Relaxed structures from a DFT study of these cases:
- bulk wurtzite Al0.75Y0.25N; ordered alloy with zigzag chains of the rarer cation, stress-free
- bulk rock-salt TaN; stress-free
- a shorted capacitor of wurtzite Al0.75Y0.25N (0001) between N-ended TaN(111) electrodes; 8 cation planes thick, ordered alloy with zigzag chains of the rarer cation, rock-salt TaN strained to fit the film, abrupt single-domain model

They can include metastable forms, forms that only their symmetry keeps from distorting, and reference structures, such as a clean host or a free molecule. Many lattices were held, and may come from another functional. Learned potentials proposed many of the starting structures, and made any amorphous part.

A periodic stack of film and electrode (24 Al, 48 N, 12 Ta and 8 Y atoms), relaxed in r2SCAN+rVV10 with its third lattice vector free:
92
Lattice="6.4984 0 0 -3.4412 5.7344 0 -0.0293 -1.8835 29.8978" pbc="T T T"
Al -0.197 5.648 0.035
Al 4.738 2.803 0.089
Al 2.926 5.712 0.091
N 1.47 3.049 1.799
N -0.102 5.615 1.876
N 6.362 -0.074 1.984
N -1.766 2.875 1.951
Al 4.798 0.941 2.481
Al -0.098 3.82 2.485
Al 3.042 3.81 2.476
Y 1.646 1.059 2.618
N 4.601 1.049 4.347
N 3.074 3.593 4.357
N -0.159 3.815 4.446
N 1.607 0.987 4.908
Al -1.797 2.842 4.989
Al 3.214 -0.025 5.094
Al 1.477 2.879 5.107
Y 6.242 -0.137 5.238
N 3.526 -0.091 6.935
N 1.563 3.176 6.947
N -1.71 2.888 6.977
N -0.062 -0.023 7.505
Al -0.069 3.875 7.595
Al 4.858 1.014 7.708
Y 1.8 1.095 7.669
Al 3.167 3.832 7.71
N 4.593 1.098 9.535
N 3.115 3.561 9.538
N -0.14 3.835 9.549
N 1.673 1.021 9.987
Y -0.177 -0.089 10.234
Al -1.765 2.858 10.188
Al 3.236 -0.007 10.253
Al 1.501 2.885 10.253
N 3.497 -0.108 12.086
N -1.708 2.894 12.129
N 1.534 3.163 12.087
N -0.065 -0.019 12.567
Al 4.85 1 12.808
Y 1.799 1.097 12.818
Al 3.147 3.838 12.812
Al -0.082 3.869 12.759
N 4.561 1.094 14.641
N 3.09 3.547 14.648
N -0.158 3.824 14.711
N 1.674 1.021 15.128
Y -0.188 -0.085 15.271
Al -1.801 2.841 15.334
Al 3.23 -0.013 15.405
Al 1.488 2.882 15.403
N 1.496 3.124 17.25
N 3.46 -0.122 17.253
N -1.763 2.871 17.3
N -0.135 -0.052 17.504
Y 1.69 1.019 17.885
Al -0.119 3.85 17.884
Al 3.09 3.873 17.915
Al 4.85 0.941 17.963
N -0.142 3.8 19.822
N 3.06 3.817 19.817
N 4.794 1.02 19.867
N 1.501 0.994 20.117
Ta -0.096 1.991 20.788
Ta 5.04 -0.983 20.9
Ta 1.544 -1.015 21.004
Ta 3.193 1.971 21.055
N 3.235 -0.076 22.143
N -0.168 0.14 22.09
N 1.416 2.923 22.097
N -1.566 2.894 22.182
Ta 3.111 3.883 23.16
Ta 1.464 0.878 23.279
Ta 4.521 1.19 23.418
Ta -0.323 4.035 23.587
N 4.882 -0.88 24.384
N -0.109 1.995 24.448
N 3.026 2.025 24.44
N 1.568 -0.951 24.538
Ta 0.041 0.025 25.545
Ta 1.51 2.583 25.731
N 1.333 1.018 26.735
N 2.909 3.892 26.767
N 4.885 0.933 26.893
N -0.122 3.66 26.867
Ta -1.82 2.828 27.25
Ta 4.683 -0.875 27.817
Y 1.45 0.974 29.092
N 1.369 3.176 29.198
N -0.411 -0.175 29.333
N 3.356 -0.198 29.256
N -1.895 2.838 29.284
